Relaxed structures from a DFT study of SiO adsorbed on Al-terminated θ-CuAl2(001)

They can include metastable forms and reference structures, such as a clean host or a free molecule. Learned potentials proposed many of the starting structures, and made any amorphous part.

A slab (Al64Cu24OSi), relaxed in rev-vdW-DF2 with the first 48 atoms held:
90
Lattice="12.0884 0 0 0 12.0884 0 0 0 22.5" pbc="T T F"
Al 3.979 0.957 6
Al 10.023 0.957 6
Al 0.957 2.065 6
Al 7.001 2.065 6
Al 5.088 3.979 6
Al 11.132 3.979 6
Al 2.065 5.088 6
Al 8.11 5.088 6
Al 3.979 7.001 6
Al 10.023 7.001 6
Al 0.957 8.11 6
Al 7.001 8.11 6
Al 5.088 10.023 6
Al 11.132 10.023 6
Al 2.065 11.132 6
Al 8.11 11.132 6
Cu 0 0 7.218
Cu 6.044 0 7.218
Cu 3.022 3.022 7.218
Cu 9.066 3.022 7.218
Cu 0 6.044 7.218
Cu 6.044 6.044 7.218
Cu 3.022 9.066 7.218
Cu 9.066 9.066 7.218
Al 2.065 0.957 8.435
Al 8.11 0.957 8.435
Al 5.088 2.065 8.435
Al 11.132 2.065 8.435
Al 0.957 3.979 8.435
Al 7.001 3.979 8.435
Al 3.979 5.088 8.435
Al 10.023 5.088 8.435
Al 2.065 7.001 8.435
Al 8.11 7.001 8.435
Al 5.088 8.11 8.435
Al 11.132 8.11 8.435
Al 0.957 10.023 8.435
Al 7.001 10.023 8.435
Al 3.979 11.132 8.435
Al 10.023 11.132 8.435
Cu 0 0 9.653
Cu 6.044 0 9.653
Cu 3.022 3.022 9.653
Cu 9.066 3.022 9.653
Cu 0 6.044 9.653
Cu 6.044 6.044 9.653
Cu 3.022 9.066 9.653
Cu 9.066 9.066 9.653
Al 3.98 0.935 10.778
Al 10.03 0.966 10.832
Al 0.955 2.094 10.832
Al 6.978 2.092 10.822
Al 5.075 3.993 10.821
Al 11.139 3.99 10.828
Al 2.086 5.092 10.803
Al 8.112 5.125 10.822
Al 10.033 7.005 10.843
Al 0.949 8.101 10.799
Al 6.994 8.149 10.785
Al 11.18 10.027 10.774
Al 2.07 11.136 10.797
Al 8.145 11.153 10.779
Al 3.973 7.009 10.883
Al 5.071 10.021 10.894
Cu 2.938 9.038 12.042
Cu 0.033 0.083 12.13
Cu 3.021 2.962 12.121
Cu 9.04 3.047 12.138
Cu 0.001 6.066 12.147
Cu 9.168 9.065 12.093
Cu 6.002 6.12 12.172
Cu 6.048 12.065 12.154
Al 2.295 0.779 13.044
Al 11.321 8.275 13.049
Al 8.187 0.892 13.071
Al 5.117 2.069 13.114
Al 11.176 2.195 13.103
Al 0.995 4.001 13.145
Al 6.925 3.983 13.101
Al 3.978 5.004 13.146
Al 9.917 5.19 13.091
Al 7.179 10.035 13.092
Al 10.074 11.137 13.115
Al 2.102 6.833 13.216
Al 8.074 7.085 13.151
Al 5.19 8.297 13.251
Al 0.995 10.292 13.314
Al 4.119 10.948 13.393
Si 2.58 8.89 14.541
O 4.294 9.412 14.552

A slab (Al64Cu24OSi), relaxed in rev-vdW-DF2 with the first 48 atoms held:
90
Lattice="12.0884 0 0 0 12.0884 0 0 0 22.5" pbc="T T F"
Al 3.979 0.957 6
Al 10.023 0.957 6
Al 0.957 2.065 6
Al 7.001 2.065 6
Al 5.088 3.979 6
Al 11.132 3.979 6
Al 2.065 5.088 6
Al 8.11 5.088 6
Al 3.979 7.001 6
Al 10.023 7.001 6
Al 0.957 8.11 6
Al 7.001 8.11 6
Al 5.088 10.023 6
Al 11.132 10.023 6
Al 2.065 11.132 6
Al 8.11 11.132 6
Cu 0 0 7.218
Cu 6.044 0 7.218
Cu 3.022 3.022 7.218
Cu 9.066 3.022 7.218
Cu 0 6.044 7.218
Cu 6.044 6.044 7.218
Cu 3.022 9.066 7.218
Cu 9.066 9.066 7.218
Al 2.065 0.957 8.435
Al 8.11 0.957 8.435
Al 5.088 2.065 8.435
Al 11.132 2.065 8.435
Al 0.957 3.979 8.435
Al 7.001 3.979 8.435
Al 3.979 5.088 8.435
Al 10.023 5.088 8.435
Al 2.065 7.001 8.435
Al 8.11 7.001 8.435
Al 5.088 8.11 8.435
Al 11.132 8.11 8.435
Al 0.957 10.023 8.435
Al 7.001 10.023 8.435
Al 3.979 11.132 8.435
Al 10.023 11.132 8.435
Cu 0 0 9.653
Cu 6.044 0 9.653
Cu 3.022 3.022 9.653
Cu 9.066 3.022 9.653
Cu 0 6.044 9.653
Cu 6.044 6.044 9.653
Cu 3.022 9.066 9.653
Cu 9.066 9.066 9.653
Al 3.969 0.917 10.775
Al 10.023 0.955 10.827
Al 0.966 2.074 10.842
Al 6.999 2.08 10.821
Al 5.093 3.963 10.806
Al 11.16 3.982 10.82
Al 2.071 5.077 10.791
Al 8.13 5.113 10.809
Al 3.932 6.977 10.844
Al 10.033 7.009 10.822
Al 6.983 8.133 10.79
Al 5.073 10.038 10.83
Al 11.159 10.005 10.794
Al 2.068 11.111 10.814
Al 8.131 11.145 10.803
Al 0.981 8.099 10.916
Cu 6.071 0.003 12.13
Cu 0.009 0.062 12.119
Cu 3.021 2.943 12.122
Cu 9.074 3.038 12.13
Cu 6.025 6.048 12.123
Cu 3.002 9.052 12.097
Cu 9.049 9.071 12.104
Cu 0.031 6.083 12.168
Al 2.277 0.728 13.034
Al 8.189 0.914 13.092
Al 5.124 2.081 13.1
Al 11.216 2.193 13.087
Al 6.962 3.952 13.089
Al 3.917 5.052 13.059
Al 9.986 5.148 13.095
Al 8.113 6.989 13.097
Al 5.149 8.171 13.081
Al 11.116 8.17 13.104
Al 7.013 10.01 13.098
Al 10.034 11.128 13.115
Al 1.018 4.021 13.157
Al 0.788 10.139 13.214
Al 2.071 6.891 13.424
Al 4.232 10.981 13.423
Si 2.681 9.335 14.574
O 2.385 7.741 14.963

A slab (Al64Cu24OSi), relaxed in rev-vdW-DF2 with the first 48 atoms held:
90
Lattice="12.0884 0 0 0 12.0884 0 0 0 22.5" pbc="T T F"
Al 3.979 0.957 6
Al 10.023 0.957 6
Al 0.957 2.065 6
Al 7.001 2.065 6
Al 5.088 3.979 6
Al 11.132 3.979 6
Al 2.065 5.088 6
Al 8.11 5.088 6
Al 3.979 7.001 6
Al 10.023 7.001 6
Al 0.957 8.11 6
Al 7.001 8.11 6
Al 5.088 10.023 6
Al 11.132 10.023 6
Al 2.065 11.132 6
Al 8.11 11.132 6
Cu 0 0 7.218
Cu 6.044 0 7.218
Cu 3.022 3.022 7.218
Cu 9.066 3.022 7.218
Cu 0 6.044 7.218
Cu 6.044 6.044 7.218
Cu 3.022 9.066 7.218
Cu 9.066 9.066 7.218
Al 2.065 0.957 8.435
Al 8.11 0.957 8.435
Al 5.088 2.065 8.435
Al 11.132 2.065 8.435
Al 0.957 3.979 8.435
Al 7.001 3.979 8.435
Al 3.979 5.088 8.435
Al 10.023 5.088 8.435
Al 2.065 7.001 8.435
Al 8.11 7.001 8.435
Al 5.088 8.11 8.435
Al 11.132 8.11 8.435
Al 0.957 10.023 8.435
Al 7.001 10.023 8.435
Al 3.979 11.132 8.435
Al 10.023 11.132 8.435
Cu 0 0 9.653
Cu 6.044 0 9.653
Cu 3.022 3.022 9.653
Cu 9.066 3.022 9.653
Cu 0 6.044 9.653
Cu 6.044 6.044 9.653
Cu 3.022 9.066 9.653
Cu 9.066 9.066 9.653
Al 3.961 0.93 10.811
Al 10.015 0.933 10.825
Al 0.935 2.076 10.798
Al 7.001 2.057 10.825
Al 5.112 3.953 10.817
Al 11.145 3.963 10.791
Al 2.072 5.095 10.827
Al 8.138 5.11 10.797
Al 3.965 6.991 10.815
Al 10.05 7.021 10.821
Al 6.993 8.126 10.791
Al 5.107 10.003 10.796
Al 2.052 11.12 10.787
Al 8.137 11.133 10.845
Al 0.915 8.142 10.855
Al 11.144 10.026 10.905
Cu 3.034 3.021 12.115
Cu 9.048 3.003 12.101
Cu 0.003 6.036 12.146
Cu 6.043 6.032 12.108
Cu 3.009 9.064 12.124
Cu 9.103 9.058 12.145
Cu 0.006 12.084 12.124
Cu 6.051 12.082 12.112
Al 8.12 0.934 13.118
Al 2.118 0.975 13.083
Al 5.126 2.092 13.098
Al 11.111 2.062 13.13
Al 0.915 3.894 13.087
Al 6.97 3.947 13.104
Al 9.973 4.984 13.099
Al 3.968 5.098 13.109
Al 2.129 6.937 13.082
Al 8.049 6.96 13.095
Al 5.126 8.127 13.097
Al 6.984 9.994 13.12
Al 4.021 11.161 13.092
Al 9.976 11.223 13.292
Al 1.379 10.41 13.38
Al 10.655 7.507 13.511
Si 11.05 9.553 14.835
O 0.606 9.778 14.815

A slab (Al64Cu24OSi), relaxed in rev-vdW-DF2 with the first 48 atoms held:
90
Lattice="12.0884 0 0 0 12.0884 0 0 0 22.5" pbc="T T F"
Al 3.979 0.957 6
Al 10.023 0.957 6
Al 0.957 2.065 6
Al 7.001 2.065 6
Al 5.088 3.979 6
Al 11.132 3.979 6
Al 2.065 5.088 6
Al 8.11 5.088 6
Al 3.979 7.001 6
Al 10.023 7.001 6
Al 0.957 8.11 6
Al 7.001 8.11 6
Al 5.088 10.023 6
Al 11.132 10.023 6
Al 2.065 11.132 6
Al 8.11 11.132 6
Cu 0 0 7.218
Cu 6.044 0 7.218
Cu 3.022 3.022 7.218
Cu 9.066 3.022 7.218
Cu 0 6.044 7.218
Cu 6.044 6.044 7.218
Cu 3.022 9.066 7.218
Cu 9.066 9.066 7.218
Al 2.065 0.957 8.435
Al 8.11 0.957 8.435
Al 5.088 2.065 8.435
Al 11.132 2.065 8.435
Al 0.957 3.979 8.435
Al 7.001 3.979 8.435
Al 3.979 5.088 8.435
Al 10.023 5.088 8.435
Al 2.065 7.001 8.435
Al 8.11 7.001 8.435
Al 5.088 8.11 8.435
Al 11.132 8.11 8.435
Al 0.957 10.023 8.435
Al 7.001 10.023 8.435
Al 3.979 11.132 8.435
Al 10.023 11.132 8.435
Cu 0 0 9.653
Cu 6.044 0 9.653
Cu 3.022 3.022 9.653
Cu 9.066 3.022 9.653
Cu 0 6.044 9.653
Cu 6.044 6.044 9.653
Cu 3.022 9.066 9.653
Cu 9.066 9.066 9.653
Al 3.956 0.939 10.79
Al 10.008 0.955 10.821
Al 0.943 2.087 10.803
Al 6.976 2.086 10.809
Al 5.08 3.989 10.822
Al 11.133 3.979 10.827
Al 2.084 5.115 10.793
Al 8.106 5.116 10.819
Al 10.014 7.01 10.842
Al 0.978 8.111 10.815
Al 7.011 8.116 10.791
Al 5.112 9.976 10.844
Al 11.172 10.013 10.774
Al 2.05 11.117 10.829
Al 8.126 11.137 10.806
Al 3.989 7.025 10.916
Cu 12.086 0.026 12.131
Cu 3.018 3.005 12.104
Cu 9.051 3.03 12.13
Cu 12.025 6.052 12.119
Cu 3.036 9.045 12.099
Cu 9.147 9.066 12.122
Cu 6.04 12.069 12.124
Cu 6.006 6.076 12.168
Al 11.362 8.321 13.034
Al 8.137 0.918 13.088
Al 2.078 0.971 13.099
Al 5.101 2.07 13.097
Al 11.175 2.145 13.091
Al 6.942 3.943 13.096
Al 0.962 3.99 13.115
Al 3.922 5.069 13.105
Al 9.893 5.174 13.087
Al 7.037 9.961 13.059
Al 3.916 11.195 13.08
Al 10.008 11.168 13.101
Al 1.95 6.825 13.213
Al 8.066 7.065 13.159
Al 5.196 8.118 13.425
Al 1.111 10.278 13.424
Si 2.748 8.716 14.575
O 4.345 8.43 14.963

A slab (Al64Cu24OSi), relaxed in rev-vdW-DF2 with the first 48 atoms held:
90
Lattice="12.0884 0 0 0 12.0884 0 0 0 22.5" pbc="T T F"
Al 3.979 0.957 6
Al 10.023 0.957 6
Al 0.957 2.065 6
Al 7.001 2.065 6
Al 5.088 3.979 6
Al 11.132 3.979 6
Al 2.065 5.088 6
Al 8.11 5.088 6
Al 3.979 7.001 6
Al 10.023 7.001 6
Al 0.957 8.11 6
Al 7.001 8.11 6
Al 5.088 10.023 6
Al 11.132 10.023 6
Al 2.065 11.132 6
Al 8.11 11.132 6
Cu 0 0 7.218
Cu 6.044 0 7.218
Cu 3.022 3.022 7.218
Cu 9.066 3.022 7.218
Cu 0 6.044 7.218
Cu 6.044 6.044 7.218
Cu 3.022 9.066 7.218
Cu 9.066 9.066 7.218
Al 2.065 0.957 8.435
Al 8.11 0.957 8.435
Al 5.088 2.065 8.435
Al 11.132 2.065 8.435
Al 0.957 3.979 8.435
Al 7.001 3.979 8.435
Al 3.979 5.088 8.435
Al 10.023 5.088 8.435
Al 2.065 7.001 8.435
Al 8.11 7.001 8.435
Al 5.088 8.11 8.435
Al 11.132 8.11 8.435
Al 0.957 10.023 8.435
Al 7.001 10.023 8.435
Al 3.979 11.132 8.435
Al 10.023 11.132 8.435
Cu 0 0 9.653
Cu 6.044 0 9.653
Cu 3.022 3.022 9.653
Cu 9.066 3.022 9.653
Cu 0 6.044 9.653
Cu 6.044 6.044 9.653
Cu 3.022 9.066 9.653
Cu 9.066 9.066 9.653
Al 10.003 0.931 10.809
Al 3.973 0.967 10.791
Al 0.951 2.082 10.806
Al 6.973 2.062 10.819
Al 5.078 3.97 10.842
Al 11.133 3.964 10.821
Al 2.076 5.127 10.774
Al 8.111 5.089 10.827
Al 3.977 7.022 10.815
Al 10.002 6.988 10.803
Al 0.971 8.094 10.829
Al 6.973 8.128 10.793
Al 11.149 9.999 10.79
Al 8.1 11.124 10.822
Al 2.112 11.155 10.844
Al 5.064 10.033 10.916
Cu 9.059 3.007 12.13
Cu 3.023 3.101 12.122
Cu 6.036 5.981 12.119
Cu 12.063 6.042 12.131
Cu 3.043 9.08 12.098
Cu 9.085 9.062 12.104
Cu 0.02 12.085 12.123
Cu 6.013 12.05 12.168
Al 3.767 5.316 13.033
Al 8.146 0.898 13.095
Al 2.126 0.992 13.059
Al 11.171 2.092 13.089
Al 6.917 3.851 13.087
Al 0.921 3.963 13.101
Al 9.944 5.132 13.091
Al 8.098 7.005 13.115
Al 11.119 8.122 13.1
Al 0.893 9.961 13.08
Al 7.018 9.963 13.104
Al 10.019 11.145 13.097
Al 5.026 2.023 13.157
Al 5.26 7.993 13.214
Al 1.814 7.154 13.423
Al 3.972 11.242 13.424
Si 3.371 8.796 14.579
O 3.661 10.392 14.963
